Relaxed structures: Mn3Al5

In Mn3Al5, a fraction x of the Mn atoms was replaced by Ru. Every composition used one cell of 16 atoms with 6 of these sites, and the atoms and the lattice relaxed.

Ru3Al5 (P4/mmm), relaxed in PBEsol (VASP):
{"group": "P4/mmm", "cell": {"a": 3.088, "c": 11.363}, "sites": [["Al", "1b", 0, 0, 0.5], ["Al", "2g", 0, 0, 0.258], ["Al", "2h", 0.5, 0.5, 0.1191], ["Ru", "1a", 0, 0, 0], ["Ru", "2h", 0.5, 0.5, 0.3677]]}
